Relaxed crystal structures

Na3N (Pnma), relaxed in r2SCAN:
{"group": "Pnma", "cell": {"a": 6.761, "b": 7.68, "c": 5.481}, "sites": [["Na", "4c", 0.0508, 0.25, 0.1591], ["Na", "8d", 0.1491, 0.0732, 0.6663], ["N", "4c", 0.3606, 0.25, 0.9667]]}

Na3As (P63/mmc), relaxed in r2SCAN:
{"group": "P6_3/mmc", "cell": {"a": 5.04, "c": 8.977}, "sites": [["Na", "2b", 0, 0, 0.25], ["Na", "4f", "1/3", "2/3", 0.5809], ["As", "2c", "1/3", "2/3", 0.25]]}

NaLi2As (Pnma), relaxed in r2SCAN:
{"group": "Pnma", "cell": {"a": 8.039, "b": 7.244, "c": 5.371}, "sites": [["Na", "4c", 0.0385, 0.25, 0.1089], ["Li", "8d", 0.154, 0.0618, 0.6196], ["As", "4c", 0.3723, 0.25, 0.8839]]}

Li3Cu (Pnma), relaxed in r2SCAN:
{"group": "Pnma", "cell": {"a": 6.852, "b": 7.787, "c": 5.095}, "sites": [["Li", "4c", 0.0275, 0.25, 0.3994], ["Li", "8d", 0.1822, 0.0542, 0.8784], ["Cu", "4c", 0.8845, 0.25, 0.9186]]}

LiZn3 (Pnma), relaxed in r2SCAN:
{"group": "Pnma", "cell": {"a": 4.629, "b": 8.756, "c": 5.517}, "sites": [["Li", "4c", 0.597, 0.25, 0.1217], ["Zn", "4c", 0.5939, 0.25, 0.6286], ["Zn", "8d", 0.2401, 0.0015, 0.1244]]}

HgZn3 (Pnma), relaxed in r2SCAN:
{"group": "Pnma", "cell": {"a": 5.867, "b": 8.809, "c": 5.367}, "sites": [["Hg", "4c", 0.6385, 0.25, 0.1119], ["Zn", "4c", 0.6543, 0.25, 0.616], ["Zn", "8d", 0.1946, -0.0095, 0.1365]]}

MnZn3 (Pnma), relaxed in r2SCAN:
{"group": "Pnma", "cell": {"a": 4.701, "b": 8.776, "c": 5.475}, "sites": [["Mn", "4c", 0.591, 0.25, 0.1242], ["Zn", "4c", 0.5836, 0.25, 0.6227], ["Zn", "8d", 0.2478, 0.0019, 0.1253]]}

LiN (Pnma), relaxed in r2SCAN:
{"group": "Pnma", "cell": {"a": 4.977, "b": 4.198, "c": 6.467}, "sites": [["Li", "4c", 0.1269, 0.25, 0.4273], ["Li", "4c", 0.0656, 0.25, 0.8485], ["N", "8d", 0.2394, 0.0995, 0.14]]}

NaN (Pnma), relaxed in r2SCAN:
{"group": "Pnma", "cell": {"a": 6.231, "b": 4.67, "c": 7.538}, "sites": [["Na", "4c", 0.1282, 0.25, 0.4195], ["Na", "4c", 0.0501, 0.25, 0.8434], ["N", "8d", 0.25, 0.1126, 0.1261]]}

NaLiN2 (Pnma), relaxed in r2SCAN:
{"group": "Pnma", "cell": {"a": 5.905, "b": 4.51, "c": 6.699}, "sites": [["Li", "4c", 0.1173, 0.25, 0.4087], ["Na", "4c", 0.0365, 0.25, 0.8428], ["N", "8d", 0.2772, 0.108, 0.1302]]}

AgZn3 (Pnma), relaxed in r2SCAN:
{"group": "Pnma", "cell": {"a": 4.813, "b": 8.819, "c": 5.605}, "sites": [["Ag", "4c", 0.588, 0.25, 0.1149], ["Zn", "4c", 0.5905, 0.25, 0.6252], ["Zn", "8d", 0.2383, -0.0007, 0.1279]]}
